Relaxed crystal structures

Cu16Cd8Sn7MoTe24Se8 (Cm), relaxed in r2SCAN+rVV10:
{"group": "Cm", "cell": {"a": 14.773, "b": 17.28, "c": 17.267, "beta": 125.36}, "sites": [["Cu", "4b", 0.0004, 0.1189, 0.0007], ["Cu", "4b", 0.0017, 0.1178, 0.5014], ["Cu", "4b", 0, 0.3813, 0], ["Cu", "4b", -0.001, 0.3812, 0.5014], ["Cu", "4b", 0.0039, 0.1296, 0.2524], ["Cu", "4b", 0.0002, 0.1316, 0.7501], ["Cu", "4b", 0.0005, 0.3682, 0.2509], ["Cu", "4b", -0.0019, 0.3693, 0.7473], ["Cd", "2a", 0.2386, 0, 0.2408], ["Cd", "2a", 0.2398, 0, 0.7418], ["Cd", "2a", 0.7395, 0, 0.2415], ["Cd", "2a", 0.7392, 0, 0.7415], ["Cd", "4b", 0.2412, 0.2471, 0.493], ["Cd", "4b", 0.2391, 0.251, 0.9909], ["Sn", "2a", 0.2422, 0, 0.0029], ["Mo", "2a", 0.2351, 0, 0.5025], ["Sn", "2a", 0.7425, 0, 0.0034], ["Sn", "2a", 0.7414, 0, 0.5027], ["Sn", "4b", 0.2428, 0.2505, 0.2534], ["Sn", "4b", 0.2413, 0.2503, 0.7526], ["Te", "2a", 0.1109, 0, 0.3148], ["Te", "2a", 0.1012, 0, 0.8047], ["Te", "2a", 0.6011, 0, 0.3047], ["Te", "2a", 0.6015, 0, 0.8054], ["Te", "4b", 0.1007, 0.2505, 0.555], ["Te", "4b", 0.1019, 0.2502, 0.0554], ["Te", "4b", 0.3868, 0.125, 0.0693], ["Te", "4b", 0.3786, 0.1155, 0.5654], ["Te", "4b", 0.3887, 0.3758, 0.0712], ["Te", "4b", 0.3867, 0.3748, 0.5689], ["Te", "4b", 0.387, 0.1255, 0.3201], ["Te", "4b", 0.3868, 0.1259, 0.8187], ["Te", "4b", 0.3885, 0.375, 0.3199], ["Te", "4b", 0.3873, 0.3745, 0.8196], ["Se", "2a", 0.1054, 0, 0.0523], ["Se", "2a", 0.1097, 0, 0.5521], ["Se", "2a", 0.6054, 0, 0.0523], ["Se", "2a", 0.6049, 0, 0.5525], ["Se", "4b", 0.1067, 0.2497, 0.3033], ["Se", "4b", 0.1041, 0.2511, 0.8014]]}

Cu16Cd8Sn7TcTe24Se8 (Cm), relaxed in r2SCAN+rVV10:
{"group": "Cm", "cell": {"a": 14.749, "b": 17.275, "c": 17.249, "beta": 125.37}, "sites": [["Cu", "4b", 0.001, 0.1189, 0.0011], ["Cu", "4b", 0.004, 0.1169, 0.5024], ["Cu", "4b", 0, 0.3814, 0], ["Cu", "4b", -0.0018, 0.3813, 0.5024], ["Cu", "4b", 0.0053, 0.1294, 0.2537], ["Cu", "4b", 0.0011, 0.1316, 0.7506], ["Cu", "4b", 0.0004, 0.3682, 0.2517], ["Cu", "4b", -0.0029, 0.3697, 0.7461], ["Cd", "2a", 0.2369, 0, 0.2413], ["Cd", "2a", 0.2388, 0, 0.74], ["Cd", "2a", 0.7397, 0, 0.2418], ["Cd", "2a", 0.7395, 0, 0.7417], ["Cd", "4b", 0.2438, 0.2466, 0.4944], ["Cd", "4b", 0.2397, 0.2515, 0.9912], ["Sn", "2a", 0.2427, 0, 0.0033], ["Tc", "2a", 0.2351, 0, 0.5014], ["Sn", "2a", 0.7429, 0, 0.0037], ["Sn", "2a", 0.7422, 0, 0.5034], ["Sn", "4b", 0.243, 0.2507, 0.2538], ["Sn", "4b", 0.2414, 0.2505, 0.7526], ["Te", "2a", 0.1131, 0, 0.3187], ["Te", "2a", 0.1021, 0, 0.8051], ["Te", "2a", 0.6014, 0, 0.3052], ["Te", "2a", 0.6015, 0, 0.8053], ["Te", "4b", 0.1008, 0.2508, 0.555], ["Te", "4b", 0.1023, 0.2503, 0.0556], ["Te", "4b", 0.3872, 0.1252, 0.0699], ["Te", "4b", 0.3748, 0.1126, 0.5639], ["Te", "4b", 0.3902, 0.3762, 0.0726], ["Te", "4b", 0.3885, 0.3751, 0.5695], ["Te", "4b", 0.3866, 0.1252, 0.3208], ["Te", "4b", 0.3865, 0.1258, 0.8184], ["Te", "4b", 0.3889, 0.3752, 0.3205], ["Te", "4b", 0.3878, 0.3746, 0.82], ["Se", "2a", 0.1059, 0, 0.0526], ["Se", "2a", 0.1134, 0, 0.5511], ["Se", "2a", 0.6055, 0, 0.0526], ["Se", "2a", 0.6049, 0, 0.5529], ["Se", "4b", 0.1072, 0.2498, 0.3042], ["Se", "4b", 0.1039, 0.2517, 0.8012]]}

Cu16Cd7AlSn7MoTe24Se8 (Cm), relaxed in r2SCAN+rVV10:
{"group": "Cm", "cell": {"a": 14.799, "b": 17.216, "c": 17.195, "beta": 125.2}, "sites": [["Cu", "4b", 0.001, 0.1189, 0.0011], ["Cu", "4b", 0.0101, 0.1166, 0.504], ["Cu", "4b", 0.0011, 0.3817, 0.0037], ["Cu", "4b", 0.0007, 0.3823, 0.5026], ["Cu", "4b", 0.0094, 0.1281, 0.2561], ["Cu", "4b", 0.0006, 0.1315, 0.7495], ["Cu", "4b", 0.0024, 0.3678, 0.2507], ["Cu", "4b", 0.0004, 0.3699, 0.7491], ["Cd", "2a", 0.2427, 0, 0.2441], ["Cd", "2a", 0.2412, 0, 0.7397], ["Mo", "2a", 0.7408, 0, 0.2414], ["Cd", "2a", 0.7399, 0, 0.7413], ["Cd", "4b", 0.2465, 0.2466, 0.4959], ["Cd", "4b", 0.2385, 0.2524, 0.99], ["Sn", "2a", 0.2407, 0, 0.0017], ["Al", "2a", 0.2464, 0, 0.5058], ["Sn", "2a", 0.7456, 0, 0.0065], ["Sn", "2a", 0.7455, 0, 0.5025], ["Sn", "4b", 0.2453, 0.2526, 0.255], ["Sn", "4b", 0.2434, 0.2483, 0.7536], ["Te", "2a", 0.1177, 0, 0.3184], ["Te", "2a", 0.1026, 0, 0.8036], ["Te", "2a", 0.6051, 0, 0.2989], ["Te", "2a", 0.6036, 0, 0.8075], ["Te", "4b", 0.104, 0.2507, 0.555], ["Te", "4b", 0.1032, 0.2505, 0.0565], ["Te", "4b", 0.3844, 0.1255, 0.0691], ["Te", "4b", 0.3832, 0.1174, 0.5681], ["Te", "4b", 0.3907, 0.3751, 0.0735], ["Te", "4b", 0.3905, 0.3751, 0.5679], ["Te", "4b", 0.3916, 0.1267, 0.3217], ["Te", "4b", 0.3914, 0.1244, 0.8224], ["Te", "4b", 0.3896, 0.3844, 0.3203], ["Te", "4b", 0.3877, 0.374, 0.8193], ["Se", "2a", 0.107, 0, 0.0541], ["Se", "2a", 0.12, 0, 0.552], ["Se", "2a", 0.6094, 0, 0.0635], ["Se", "2a", 0.6076, 0, 0.5513], ["Se", "4b", 0.1088, 0.2497, 0.3053], ["Se", "4b", 0.1054, 0.2506, 0.8016]]}

Cu16Cd8Sn7MoTe24Se7Br (Cm), relaxed in r2SCAN+rVV10:
{"group": "Cm", "cell": {"a": 14.911, "b": 17.265, "c": 17.308, "beta": 125.75}, "sites": [["Cu", "4b", 0, 0.1185, 0], ["Cu", "4b", -0.0198, 0.1325, 0.4909], ["Cu", "4b", -0.0009, 0.3811, -0.006], ["Cu", "4b", 0.0031, 0.3813, 0.4949], ["Cu", "4b", 0.0077, 0.1286, 0.2533], ["Cu", "4b", -0.0003, 0.1329, 0.7513], ["Cu", "4b", 0.0005, 0.3675, 0.2452], ["Cu", "4b", -0.0037, 0.3702, 0.7394], ["Cd", "2a", 0.2378, 0, 0.2435], ["Cd", "2a", 0.2473, 0, 0.7595], ["Cd", "2a", 0.7363, 0, 0.2366], ["Cd", "2a", 0.7371, 0, 0.7375], ["Cd", "4b", 0.2439, 0.2413, 0.491], ["Cd", "4b", 0.2397, 0.2517, 0.9896], ["Sn", "2a", 0.2423, 0, 0.0046], ["Mo", "2a", 0.2408, 0, 0.5104], ["Sn", "2a", 0.7433, 0, 0.0008], ["Sn", "2a", 0.741, 0, 0.4985], ["Sn", "4b", 0.2425, 0.2497, 0.2506], ["Sn", "4b", 0.2388, 0.2506, 0.7493], ["Te", "2a", 0.1155, 0, 0.3196], ["Te", "2a", 0.0977, 0, 0.8053], ["Te", "2a", 0.6001, 0, 0.3], ["Te", "2a", 0.6014, 0, 0.8023], ["Te", "4b", 0.1037, 0.2507, 0.5511], ["Te", "4b", 0.1016, 0.2501, 0.0519], ["Te", "4b", 0.3866, 0.125, 0.0633], ["Te", "4b", 0.3855, 0.1136, 0.5585], ["Te", "4b", 0.3901, 0.3762, 0.0709], ["Te", "4b", 0.3827, 0.3727, 0.5693], ["Te", "4b", 0.3875, 0.1253, 0.3135], ["Te", "4b", 0.3863, 0.127, 0.8119], ["Te", "4b", 0.3862, 0.3755, 0.3142], ["Te", "4b", 0.3854, 0.3745, 0.8182], ["Se", "2a", 0.106, 0, 0.0529], ["Br", "2a", 0.0993, 0, 0.5553], ["Se", "2a", 0.6048, 0, 0.047], ["Se", "2a", 0.6067, 0, 0.548], ["Se", "4b", 0.1078, 0.2496, 0.3008], ["Se", "4b", 0.1035, 0.2518, 0.7989]]}

Cu2CdSnTe3Se (Cm), relaxed in r2SCANh:
{"group": "Cm", "cell": {"a": 8.685, "b": 8.714, "c": 7.425, "beta": 125.35}, "sites": [["Cu", "4b", 0, 0.2372, 0], ["Cd", "2a", 0.482, 0, 0.4784], ["Sn", "2a", 0.0036, 0, 0.4834], ["Te", "2a", 0.6113, 0, 0.2044], ["Te", "4b", 0.1365, 0.2476, 0.7703], ["Se", "2a", 0.1037, 0, 0.2146]]}

Cu16Cd8Sn7MoTe24Se7F (Cm), relaxed in r2SCAN+rVV10:
{"group": "Cm", "cell": {"a": 14.82, "b": 17.322, "c": 17.332, "beta": 125.66}, "sites": [["Cu", "4b", 0, 0.1188, 0], ["Cu", "4b", -0.036, 0.1505, 0.483], ["Cu", "4b", 0.0003, 0.3811, -0.0042], ["Cu", "4b", -0.0049, 0.3845, 0.4947], ["Cu", "4b", 0.0123, 0.1277, 0.2546], ["Cu", "4b", 0.0028, 0.1328, 0.7548], ["Cu", "4b", 0.0004, 0.3676, 0.2458], ["Cu", "4b", -0.0053, 0.37, 0.7391], ["Cd", "2a", 0.2372, 0, 0.2391], ["Cd", "2a", 0.2479, 0, 0.7542], ["Cd", "2a", 0.7373, 0, 0.2373], ["Cd", "2a", 0.7362, 0, 0.7378], ["Cd", "4b", 0.244, 0.2436, 0.4904], ["Cd", "4b", 0.2404, 0.2522, 0.9896], ["Sn", "2a", 0.2427, 0, 0.0025], ["Mo", "2a", 0.2267, 0, 0.5107], ["Sn", "2a", 0.7434, 0, 0.0003], ["Sn", "2a", 0.7393, 0, 0.498], ["Sn", "4b", 0.2432, 0.25, 0.2503], ["Sn", "4b", 0.2394, 0.2505, 0.7505], ["Te", "2a", 0.1205, 0, 0.3203], ["Te", "2a", 0.0999, 0, 0.8036], ["Te", "2a", 0.5999, 0, 0.3001], ["Te", "2a", 0.5993, 0, 0.8018], ["Te", "4b", 0.104, 0.2569, 0.5524], ["Te", "4b", 0.1019, 0.25, 0.0522], ["Te", "4b", 0.3869, 0.1251, 0.0645], ["Te", "4b", 0.3768, 0.1116, 0.5589], ["Te", "4b", 0.3906, 0.3763, 0.0718], ["Te", "4b", 0.3851, 0.3744, 0.5725], ["Te", "4b", 0.3874, 0.1251, 0.3146], ["Te", "4b", 0.3876, 0.1276, 0.8143], ["Te", "4b", 0.3887, 0.3759, 0.3144], ["Te", "4b", 0.3852, 0.3749, 0.8188], ["Se", "2a", 0.1051, 0, 0.05], ["F", "2a", 0.176, 0, 0.5972], ["Se", "2a", 0.6055, 0, 0.0482], ["Se", "2a", 0.6048, 0, 0.5487], ["Se", "4b", 0.1081, 0.2502, 0.3008], ["Se", "4b", 0.1032, 0.2525, 0.7994]]}

Cu12Cd6Sn5MoTe18Se5Br (P1), relaxed in r2SCAN+rVV10:
{"group": "P1", "cell": {"a": 12.224, "b": 18.32, "c": 11.443, "alpha": 36.45, "beta": 105.85, "gamma": 90.2}, "sites": [["Cu", "1a", 0.1255, 0.1063, 0.96], ["Cu", "1a", 0.1126, 0.4167, -0.0015], ["Cu", "1a", 0.1211, 0.7402, 0.0069], ["Cu", "1a", 0.6234, 0.0733, 0.013], ["Cu", "1a", 0.6176, 0.413, -0.0018], ["Cu", "1a", 0.6175, 0.743, 0.0025], ["Cu", "1a", 0.8585, 0.9274, 0.9616], ["Cu", "1a", 0.8821, 0.2444, 0.0144], ["Cu", "1a", 0.8807, 0.5856, 0.0058], ["Cu", "1a", 0.3874, 0.9171, 0.0043], ["Cu", "1a", 0.3794, 0.2553, -0.0003], ["Cu", "1a", 0.3739, 0.5917, -0.0056], ["Cd", "1a", 0.2613, 0.6582, 0.4992], ["Cd", "1a", 0.2352, 0.0041, 0.4864], ["Cd", "1a", 0.2471, 0.3468, 0.4776], ["Cd", "1a", 0.7526, 0.673, 0.4966], ["Cd", "1a", 0.7416, 0.0135, 0.4671], ["Cd", "1a", 0.7393, 0.3449, 0.4762], ["Mo", "1a", 0.0103, 0.8311, 0.4771], ["Sn", "1a", 0.0021, 0.1709, 0.481], ["Sn", "1a", 0.0027, 0.5009, 0.4853], ["Sn", "1a", 0.5045, 0.8365, 0.4834], ["Sn", "1a", 0.5024, 0.1673, 0.4836], ["Sn", "1a", 0.5074, 0.4995, 0.4886], ["Te", "1a", 0.3076, 0.7276, 0.2009], ["Te", "1a", 0.3056, 0.0612, 0.2082], ["Te", "1a", 0.3055, 0.3945, 0.2028], ["Te", "1a", 0.8025, 0.7242, 0.2109], ["Te", "1a", 0.8203, 0.0428, 0.2263], ["Te", "1a", 0.8035, 0.3957, 0.2033], ["Te", "1a", 0.1759, 0.7779, 0.7649], ["Te", "1a", 0.1981, 0.1132, 0.7674], ["Te", "1a", 0.1887, 0.4446, 0.7785], ["Te", "1a", 0.6928, 0.7795, 0.7748], ["Te", "1a", 0.6888, 0.1127, 0.7742], ["Te", "1a", 0.6966, 0.442, 0.7807], ["Te", "1a", 0.9484, 0.6248, 0.771], ["Te", "1a", 0.9446, 0.9457, 0.7664], ["Te", "1a", 0.9392, 0.2798, 0.7739], ["Te", "1a", 0.4439, 0.6139, 0.7767], ["Te", "1a", 0.4412, 0.9448, 0.7715], ["Te", "1a", 0.4476, 0.2763, 0.7822], ["Br", "1a", 0.0575, 0.8948, 0.1973], ["Se", "1a", 0.0517, 0.2281, 0.2113], ["Se", "1a", 0.0533, 0.5584, 0.216], ["Se", "1a", 0.556, 0.8899, 0.2183], ["Se", "1a", 0.5533, 0.2269, 0.2118], ["Se", "1a", 0.5489, 0.5605, 0.2098]]}

Cu12Cd6Sn5MoTe17Se6Br (P1), relaxed in r2SCAN+rVV10:
{"group": "P1", "cell": {"a": 12.078, "b": 18.347, "c": 11.417, "alpha": 36.16, "beta": 104.81, "gamma": 89.76}, "sites": [["Cu", "1a", 0.1255, 0.1063, 0.96], ["Cu", "1a", 0.1251, 0.4601, -0.0718], ["Cu", "1a", 0.1374, 0.7763, -0.0295], ["Cu", "1a", 0.6424, 0.1122, -0.0478], ["Cu", "1a", 0.6293, 0.4539, -0.0605], ["Cu", "1a", 0.6321, 0.7853, -0.0594], ["Cu", "1a", 0.8868, 0.9626, 0.9195], ["Cu", "1a", 0.8945, 0.287, -0.0486], ["Cu", "1a", 0.8985, 0.6327, -0.0705], ["Cu", "1a", 0.3971, 0.9617, -0.0541], ["Cu", "1a", 0.3932, 0.2885, -0.0538], ["Cu", "1a", 0.4043, 0.6107, -0.0316], ["Cd", "1a", 0.2486, 0.7232, 0.4152], ["Cd", "1a", 0.259, 0.0607, 0.4167], ["Cd", "1a", 0.2617, 0.3802, 0.4335], ["Cd", "1a", 0.7716, 0.7177, 0.4339], ["Cd", "1a", 0.757, 0.0568, 0.4002], ["Cd", "1a", 0.7568, 0.3882, 0.4158], ["Mo", "1a", 0.0485, 0.8833, 0.4169], ["Sn", "1a", 0.0159, 0.2123, 0.4247], ["Sn", "1a", 0.0182, 0.5428, 0.4242], ["Sn", "1a", 0.5186, 0.8742, 0.4298], ["Sn", "1a", 0.5176, 0.2122, 0.4204], ["Sn", "1a", 0.5215, 0.5405, 0.4357], ["Te", "1a", 0.3223, 0.7672, 0.1519], ["Te", "1a", 0.3129, 0.0958, 0.1516], ["Te", "1a", 0.3126, 0.4331, 0.1465], ["Te", "1a", 0.8165, 0.7656, 0.1474], ["Te", "1a", 0.8382, 0.0824, 0.1627], ["Te", "1a", 0.8174, 0.4416, 0.1342], ["Br", "1a", 0.2058, 0.8239, 0.7139], ["Te", "1a", 0.2044, 0.1498, 0.7226], ["Te", "1a", 0.2067, 0.484, 0.7155], ["Te", "1a", 0.7078, 0.8208, 0.7124], ["Te", "1a", 0.7071, 0.1531, 0.7102], ["Te", "1a", 0.7121, 0.486, 0.7195], ["Te", "1a", 0.9718, 0.678, 0.6888], ["Te", "1a", 0.9576, 0.9866, 0.7019], ["Te", "1a", 0.9564, 0.3193, 0.7157], ["Te", "1a", 0.4511, 0.6543, 0.7145], ["Te", "1a", 0.4584, 0.9856, 0.7196], ["Te", "1a", 0.4657, 0.3123, 0.7274], ["Se", "1a", 0.0488, 0.9315, 0.1436], ["Se", "1a", 0.0632, 0.2702, 0.1501], ["Se", "1a", 0.0687, 0.5982, 0.1536], ["Se", "1a", 0.5702, 0.9305, 0.1601], ["Se", "1a", 0.5649, 0.2666, 0.1495], ["Se", "1a", 0.5642, 0.6008, 0.1557]]}

Cu11Cd6Sn5RuSiTe18Se6 (P1), relaxed in r2SCAN+rVV10:
{"group": "P1", "cell": {"a": 12.214, "b": 18.306, "c": 11.338, "alpha": 36.46, "beta": 105.41, "gamma": 89.93}, "sites": [["Cu", "1a", 0.1187, 0.0791, 0], ["Cu", "1a", 0.1196, 0.4227, -0.0187], ["Cu", "1a", 0.1183, 0.753, -0.0219], ["Cu", "1a", 0.6287, 0.0774, -0.0007], ["Ru", "1a", 0.626, 0.4145, -0.0069], ["Cu", "1a", 0.6185, 0.7496, -0.0133], ["Cu", "1a", 0.885, 0.9217, 0.0003], ["Cu", "1a", 0.8908, 0.2485, 0.0023], ["Cu", "1a", 0.8885, 0.6003, -0.0248], ["Cu", "1a", 0.3834, 0.9207, -0.0028], ["Cu", "1a", 0.3837, 0.2606, -0.0164], ["Cu", "1a", 0.3736, 0.5962, -0.0229], ["Cd", "1a", 0.2373, 0.6866, 0.461], ["Cd", "1a", 0.2398, 0.0181, 0.4649], ["Cd", "1a", 0.2489, 0.3441, 0.4802], ["Cd", "1a", 0.7476, 0.6847, 0.4672], ["Cd", "1a", 0.7512, 0.0123, 0.4745], ["Cd", "1a", 0.7368, 0.3551, 0.4572], ["Si", "1a", 0.0044, 0.8425, 0.4705], ["Sn", "1a", 0.0078, 0.1751, 0.4757], ["Sn", "1a", 0.0046, 0.507, 0.4708], ["Sn", "1a", 0.5029, 0.8429, 0.4689], ["Sn", "1a", 0.5034, 0.1698, 0.4769], ["Sn", "1a", 0.5071, 0.5097, 0.4692], ["Te", "1a", 0.3038, 0.7321, 0.1904], ["Te", "1a", 0.3062, 0.0694, 0.1895], ["Te", "1a", 0.3069, 0.3975, 0.1959], ["Te", "1a", 0.8063, 0.7327, 0.1893], ["Te", "1a", 0.8226, 0.0494, 0.2145], ["Te", "1a", 0.8128, 0.4066, 0.1868], ["Te", "1a", 0.1801, 0.7903, 0.7361], ["Te", "1a", 0.1974, 0.1116, 0.776], ["Te", "1a", 0.1948, 0.4494, 0.7618], ["Te", "1a", 0.6955, 0.7831, 0.7614], ["Te", "1a", 0.6954, 0.1171, 0.76], ["Te", "1a", 0.7043, 0.446, 0.7666], ["Te", "1a", 0.9519, 0.6355, 0.7373], ["Te", "1a", 0.9488, 0.9504, 0.7689], ["Te", "1a", 0.943, 0.2846, 0.7578], ["Te", "1a", 0.4426, 0.6186, 0.7577], ["Te", "1a", 0.4431, 0.9466, 0.768], ["Te", "1a", 0.4549, 0.2806, 0.7691], ["Se", "1a", 0.049, 0.894, 0.2252], ["Se", "1a", 0.0548, 0.2364, 0.1968], ["Se", "1a", 0.0591, 0.5634, 0.2022], ["Se", "1a", 0.5561, 0.8974, 0.2016], ["Se", "1a", 0.5567, 0.2262, 0.2054], ["Se", "1a", 0.5464, 0.5699, 0.1868]]}
